Relaxed structures: RaCr2Bi2

Hydrostatic pressure was applied to RaCr2Bi2. The atoms and the lattice relaxed at each pressure.

RaCr2Bi2 (I4/mmm), spin-polarized, relaxed in r2SCAN (VASP):
{"group": "I4/mmm", "cell": {"a": 4.878, "c": 12.723}, "sites": [["Bi", "4e", 0, 0, 0.3644], ["Cr", "4d", 0, 0.5, 0.25], ["Ra", "2a", 0, 0, 0]]}

RaCr2Bi2 (I4/mmm), at 0.5 GPa, spin-polarized, relaxed in r2SCAN (VASP):
{"group": "I4/mmm", "cell": {"a": 4.86, "c": 12.66}, "sites": [["Bi", "4e", 0, 0, 0.3649], ["Cr", "4d", 0, 0.5, 0.25], ["Ra", "2a", 0, 0, 0]]}

RaCr2Bi2 (I4/mmm), at 0.5 GPa, spin-polarized, relaxed in PBEsol (VASP):
{"group": "I4/mmm", "cell": {"a": 4.701, "c": 12.573}, "sites": [["Bi", "4e", 0, 0, 0.3652], ["Cr", "4d", 0, 0.5, 0.25], ["Ra", "2a", 0, 0, 0]]}

RaCr2Bi2 (I4/mmm), at 1 GPa, spin-polarized, relaxed in r2SCAN (VASP):
{"group": "I4/mmm", "cell": {"a": 4.844, "c": 12.6}, "sites": [["Bi", "4e", 0, 0, 0.3653], ["Cr", "4d", 0, 0.5, 0.25], ["Ra", "2a", 0, 0, 0]]}

RaCr2Bi2 (I4/mmm), at 1 GPa, spin-polarized, relaxed in PBEsol (VASP):
{"group": "I4/mmm", "cell": {"a": 4.686, "c": 12.521}, "sites": [["Bi", "4e", 0, 0, 0.3656], ["Cr", "4d", 0, 0.5, 0.25], ["Ra", "2a", 0, 0, 0]]}

RaCr2Bi2 (I4/mmm), at 1.5 GPa, spin-polarized, relaxed in r2SCAN (VASP):
{"group": "I4/mmm", "cell": {"a": 4.828, "c": 12.544}, "sites": [["Bi", "4e", 0, 0, 0.3657], ["Cr", "4d", 0, 0.5, 0.25], ["Ra", "2a", 0, 0, 0]]}

RaCr2Bi2 (I4/mmm), at 1.5 GPa, spin-polarized, relaxed in PBEsol (VASP):
{"group": "I4/mmm", "cell": {"a": 4.671, "c": 12.474}, "sites": [["Bi", "4e", 0, 0, 0.3659], ["Cr", "4d", 0, 0.5, 0.25], ["Ra", "2a", 0, 0, 0]]}

RaCr2Bi2 (I4/mmm), at 2 GPa, spin-polarized, relaxed in r2SCAN (VASP):
{"group": "I4/mmm", "cell": {"a": 4.813, "c": 12.491}, "sites": [["Bi", "4e", 0, 0, 0.3661], ["Cr", "4d", 0, 0.5, 0.25], ["Ra", "2a", 0, 0, 0]]}

RaCr2Bi2 (I4/mmm), at 2 GPa, spin-polarized, relaxed in PBEsol (VASP):
{"group": "I4/mmm", "cell": {"a": 4.657, "c": 12.425}, "sites": [["Bi", "4e", 0, 0, 0.3662], ["Cr", "4d", 0, 0.5, 0.25], ["Ra", "2a", 0, 0, 0]]}
